Relaxed structures: amorphous Hf75Lu16Al9 oxide

A learned potential made each cell by melting and quenching, and DFT then relaxed it at 0 K.

A cell of the glass, with its volume free (Al3Hf26Lu5O64), relaxed in r2SCAN+rVV10:
98
Lattice="10.5728 0 0 0 10.5728 0 0 0 10.5728" pbc="T T T"
Hf 0.937 4.846 0.093
Hf 7.927 10.24 0.109
Lu 1.448 8.984 0.305
O 1.839 6.605 0.501
O 7.454 3.364 0.571
O 9.3 1.076 0.811
Hf 4.928 9.176 0.78
Hf 5.873 6.138 0.978
Lu 9.34 7.171 1.017
O 6.247 0.293 1.133
O 9.736 4.993 1.286
Hf 2.278 1.685 1.432
O 1.845 3.809 1.588
Hf 9.083 2.983 1.659
O 8.512 9.177 1.698
O 4.05 5.547 1.81
O 5.153 2.864 1.913
O 6.205 7.903 1.948
O 0.447 7.953 2.211
O 3.39 8.5 2.189
O 1.494 10.42 2.176
O 3.902 0.572 2.31
O 0.346 2.176 2.488
Hf 2.5 6.725 2.531
O 6.615 5.102 2.641
Lu 10.015 0.055 2.807
Hf 5.821 1.131 3.015
O 7.941 1.617 2.998
O 8.492 6.931 3.105
Al 7.582 8.575 3.097
Hf 4.8 4.446 3.387
Hf 0.986 3.812 3.639
O 9.256 3.829 3.618
O 0.974 5.805 3.611
O 6.451 9.768 3.773
Hf 2.986 9.909 3.785
O 3.058 3.431 3.997
O 9.082 9.145 4.123
Hf 7.911 5.266 4.241
O 3.683 6.13 4.171
O 5.627 2.756 4.299
Hf 10.31 7.628 4.308
O 1.585 8.555 4.575
O 2.246 0.985 4.727
O 4.701 0.44 4.777
O 10.116 1.05 4.907
Hf 8.456 2.102 4.883
O 5.986 5.305 5.15
O 4.033 8.681 5.17
Hf 3.93 2.172 5.403
O 9.253 6.202 5.425
Al 5.676 9.564 5.417
O 0.883 3.326 5.557
O 7.847 3.776 5.79
Hf 4.608 6.751 5.842
O 7.417 0.873 5.926
O 6.364 7.919 5.875
Hf 0.952 1.244 6.366
O 10.472 8.245 6.449
O 5.398 2.566 6.848
O 3.839 4.83 6.83
Hf 1.958 8.427 6.754
O 1.115 5.945 6.876
O 2.813 2.22 7.093
Hf 6.349 4.376 7.078
O 2.297 10.317 7.102
Hf 1.913 4.14 7.189
O 5.814 9.916 7.247
Hf 9.807 6.452 7.38
O 3.537 7.464 7.451
O 10.356 0.164 7.711
Hf 6.658 1.217 7.753
O 8.152 5.314 7.786
O 5.744 6.289 7.797
O 0.452 2.594 7.921
Hf 6.607 8.131 7.976
O 8.581 8.098 8.037
Al 10.082 9.099 8.267
O 7.083 3.196 8.632
O 1.094 8.338 8.65
Lu 3.239 0.803 8.895
O 8.221 0.8 8.996
Lu 3.79 6.01 9.043
O 2.173 4.528 9.139
O 5.322 1.16 9.253
Hf 10.205 1.403 9.365
O 10.097 5.855 9.402
Hf 8.383 4.588 9.672
O 6.517 9.07 9.802
O 5.226 4.694 10.031
O 9.798 9.294 10.08
O 9.983 3.268 10.2
O 3.382 9.706 10.226
O 1.342 0.841 10.283
O 4.705 7.365 10.417
O 3.455 2.278 10.501
Hf 5.477 2.788 10.519
O 7.613 6.242 10.524

A cell of the glass, with its volume free (Al2Hf26Lu6O64), relaxed in r2SCAN+rVV10:
98
Lattice="10.6438 0 0 0 10.6438 0 0 0 10.6438" pbc="T T T"
O 9.052 0.416 0.02
O 6.508 10.067 0.012
O 1.045 0.12 0.176
O 3.426 8.134 0.184
O 5.842 7.52 0.318
O 9.285 3.237 0.481
O 8.854 8.585 0.696
O 0.91 4.815 0.829
O 5.119 4.097 0.937
O 7.473 5.605 1.002
O 0.783 8.207 0.961
Hf 2.377 9.552 1
Hf 10.453 1.554 1.333
Hf 9.382 5.041 1.39
O 3.411 5.788 1.38
Hf 5.502 6.017 1.52
Hf 2.952 3.78 1.554
Hf 7.728 10.383 1.634
Al 5.767 2.481 1.662
O 4.094 2.024 2.144
O 6.224 0.842 2.38
O 8.682 1.444 2.394
O 1.32 2.586 2.385
Hf 10.009 8.398 2.523
O 0.056 10.423 2.5
O 9.525 6.488 2.807
O 2.962 9.973 2.791
O 6.602 3.34 3.061
O 9.321 3.973 3.194
O 8.163 9.111 3.155
Hf 4.514 0.397 3.387
O 5.451 9.207 3.364
O 5.977 6.213 3.488
Al 8.198 2.663 3.606
O 3.704 4.19 3.55
O 0.766 8.253 3.907
O 0.957 5.222 4.067
Hf 1.546 3.343 4.275
Hf 6.691 8.047 4.341
Lu 1.341 10.307 4.281
O 2.718 1.384 4.525
Hf 5.489 4.351 4.466
Hf 9.475 5.534 4.659
O 8.143 1.755 5.118
O 8.538 7.343 5.149
O 0.133 2.554 5.345
O 7.862 4.47 5.309
Lu 1.694 6.902 5.258
O 4.869 0.267 5.446
O 5.456 2.54 5.435
O 2.748 9.055 5.738
O 6.952 9.581 5.808
O 2.744 3.591 5.893
O 5.306 7.521 5.853
O 0.014 10.517 5.936
Hf 3.688 1.836 6.242
Hf 6.759 1.041 6.263
O 0.042 5.606 6.327
O 5.62 4.951 6.442
Lu 9.016 9.15 6.461
Hf 4.818 9.27 6.646
O 0.371 8.045 6.658
O 3.032 6.114 6.755
Hf 10.239 1.594 6.997
Hf 7.505 4.321 7.299
O 8.469 0.528 7.44
O 2.8 0.481 7.487
Hf 1.735 9.319 7.522
Hf 4.903 6.378 7.639
Hf 2.485 4.405 7.707
O 8.395 6.047 7.751
O 6.551 2.541 7.908
O 1.112 2.763 7.999
O 9.169 3.21 8.035
Hf 10.294 6.669 8.028
O 5.696 10.588 8.014
O 3.824 2.808 8.061
O 3.631 8.53 8.141
O 0.447 0.091 8.444
O 6.026 7.902 8.41
O 9.097 8.438 8.583
O 1.062 5.341 8.794
O 6.311 5.116 8.911
O 3.78 5.29 9.074
O 1.027 8.096 9.096
Lu 7.309 0.904 9.299
Hf 2.251 1.375 9.384
Hf 5.131 3.516 9.507
Hf 10.45 3.822 9.537
Lu 7.628 6.923 9.79
Hf 4.971 9.048 9.817
O 9.604 5.824 10.025
Hf 10.232 9.374 10.047
O 3.531 10.612 10.236
O 0.774 2.349 10.368
O 3.23 2.908 10.375
O 6.257 2.216 10.593
Lu 1.972 6.494 10.562

A cell of the glass, with its volume free (Al4Hf26Lu6O67), relaxed in r2SCAN+rVV10:
103
Lattice="10.812 0 0 0 10.812 0 0 0 10.812" pbc="T T T"
O 1.538 6.761 0.731
Hf 2.083 9.556 0.703
O 3.825 0.459 1.101
O 7.21 3.864 1.081
O 9.126 6.626 1.184
Hf 7.506 7.942 1.164
O 9.131 0.315 1.316
O 0.222 8.839 1.309
Al 5.615 0.252 1.492
O 10.002 3.828 1.624
O 6.117 9.343 1.629
O 2.16 2.392 1.772
O 3.312 5.24 1.94
O 6.721 1.482 2.044
Hf 8.578 2.204 2.044
Lu 5.473 4.79 1.995
O 3.185 8.39 2.024
Al 9.613 5.486 2.406
O 1.503 10.634 2.376
O 6.154 6.875 2.453
Hf 10.247 10.135 2.61
O 0.493 5.406 2.899
Hf 2.121 6.686 2.911
O 8.551 8.796 2.932
Hf 3.086 0.862 3.115
O 10.477 1.673 3.058
O 4.559 2.499 3.11
Hf 0.952 3.358 3.081
Hf 4.912 8.513 3.056
O 4.959 10.687 3.305
O 8.351 0.486 3.827
O 8.616 5.602 3.851
O 8.21 2.946 4.052
O 1.077 7.933 4.078
Lu 6.361 1.63 4.192
O 5.462 4.734 4.233
O 3.805 7.192 4.244
O 2.269 2.31 4.37
O 2.446 5.031 4.467
O 10.48 10.175 4.647
Hf 3.916 3.521 4.715
O 6.09 8.536 4.753
Hf 7.912 9.537 4.768
O 2.912 10.3 4.77
O -0.001 3.364 4.895
Lu 6.636 6.381 4.982
Hf 9.826 1.363 5.08
Hf 9.084 4.356 5.391
Hf 1.333 9.282 5.465
O 6.438 0.04 5.708
O 4.948 2.222 5.877
Hf 3.344 6.174 5.954
O 8.525 8.165 6.093
Lu 4.53 9.989 6.239
O 8.687 0.028 6.429
O 0.615 1.239 6.435
O 8.946 2.575 6.513
O 7.865 5.442 6.564
O 5.173 6.291 6.577
O 2.241 7.682 6.588
O 3.247 4.108 6.739
Lu 1.165 3.339 6.808
O 10.46 4.937 6.922
O 0.323 9.477 7.25
Al 7.034 0.433 7.372
O 2.663 10.174 7.479
Hf 9.224 9.194 7.639
O 5.252 0.475 7.93
Hf 4.51 2.493 7.902
O 4.758 8.522 7.873
Al 9.224 2.12 8.196
Hf 9.045 5.675 8.23
Hf 1.076 0.447 8.269
O 5.739 4.007 8.289
O 2.619 1.982 8.414
Hf 2.689 8.362 8.5
O 7.405 9.831 8.476
O 7.532 1.654 8.604
O 0.145 2.48 8.675
O 9.589 7.54 8.724
O 9.791 0.279 8.793
Lu 5.482 6.224 8.799
O 8.895 3.753 8.941
O 3.173 6.425 8.964
O 7.428 5.558 9.49
Hf 5.525 9.519 9.487
O 1.128 8.71 9.725
Hf 6.976 3.581 9.888
O 10.501 5.52 9.894
O 4.731 2.439 10.03
O 3.64 9.222 10.143
O 6.264 7.85 10.243
Hf 8.353 0.169 10.278
O 1.609 0.455 10.32
Hf 10.491 3.622 10.36
O 1.789 3.775 10.448
O 6.358 0.193 10.624
Hf 10.485 7.519 10.64
Hf 2.909 1.954 10.693
O 8.863 2.206 10.721
O 4.886 5.192 10.687
O 8.784 8.974 10.73
Hf 2.865 5.45 10.769

A cell of the glass, with its volume free (Al3Hf26Lu5O64), relaxed in r2SCAN+rVV10:
98
Lattice="10.8023 0 0 0 10.8023 0 0 0 10.8023" pbc="T T T"
O 8.019 4.455 0.247
O 7.279 8.52 0.416
O 9.536 6.753 0.541
Hf 2.841 1.361 0.591
Hf 7.577 6.494 0.61
O 1.029 8.47 0.601
Al 5.348 8.885 0.573
O 3.551 9.335 0.574
O 9.564 9.847 0.702
O 2.768 5.859 0.764
O 0.28 4.412 1.077
O 4.884 7.433 1.45
Hf 7.833 10.644 1.459
Hf 6.716 3.234 1.632
O 3.01 3.279 1.602
Hf 2.785 7.789 1.642
O 5.275 4.707 1.659
O 5.867 10.149 1.771
Hf 10.209 8.195 1.957
O 8.144 1.714 2.159
Hf 1.682 4.975 2.28
O 3.228 0.809 2.497
O 7.076 6.576 2.461
O 5.447 2.053 2.582
Al 5.233 6.159 2.66
O 1.054 6.905 2.667
O 8.383 9.402 3.011
O 3.482 6.262 3.263
O 0.258 9.426 3.291
Hf 4.607 10.336 3.288
O 7.353 3.959 3.45
O 3.3 8.834 3.415
Hf 3.757 2.691 3.513
O 9.513 7.236 3.672
O 2.071 3.86 3.929
O 10.496 1.32 3.995
Hf 8.754 2.587 4.13
Hf 7.597 7.529 4.218
O 5.821 8.821 4.297
O 5.719 6.225 4.437
Hf 9.608 10.34 4.444
O 10.236 3.804 4.617
Lu 0.607 7.823 4.733
O 2.712 1.546 4.87
Hf 3.921 7.455 4.988
O 5.085 0.275 5.132
O 8.21 0.822 5.149
O 4.795 3.616 5.066
Hf 0.904 2.616 5.161
Hf 6.627 4.583 5.404
O 7.979 6.171 5.733
O 8.132 8.848 5.732
O 7.943 3.192 5.935
O 2.331 8.334 5.881
O 10.686 9.644 5.936
Hf 6.228 9.636 6.245
O 3.097 6.086 6.379
Hf 3.774 1.059 6.539
O 10.761 6.954 6.609
O 5.082 7.997 6.582
O 0.059 1.502 6.675
O 1.961 3.115 7.018
Lu 3.802 4.22 7.065
Lu 8.731 1.513 7.246
Hf 8.89 7.094 7.316
Al 0.593 10.476 7.273
O 6.02 5.084 7.377
O 4.745 2.363 7.588
O 4.766 10.472 7.616
O 2.2 0.439 7.653
Hf 1.759 7.104 7.675
O 7.324 10.692 7.741
O 7.082 7.88 7.955
Hf 5.161 6.998 8.414
O 1.201 9.044 8.356
O 10.355 0.342 8.649
Hf 1.086 2.119 8.647
O 7.577 2.593 8.608
O 8.72 5.588 8.685
O 3.341 7.708 8.771
O 9.39 8.544 8.911
O 3.985 5.219 8.953
Lu 5.899 1.294 9.062
Hf 7.069 4.386 9.108
O 0.839 6.01 9.094
O 10.441 3.282 9.169
Lu 3.318 9.808 9.178
Hf 7.57 9.322 9.299
O 5.456 8.876 9.583
O 2.566 2.916 9.931
O 6.203 6.129 9.969
Hf 0.082 9.624 10.002
Hf 10.311 5.045 10.145
O 1.46 0.421 10.31
O 4.268 0.749 10.286
O 7.318 0.271 10.383
O 5.706 3.243 10.404
Hf 3.908 4.378 10.737
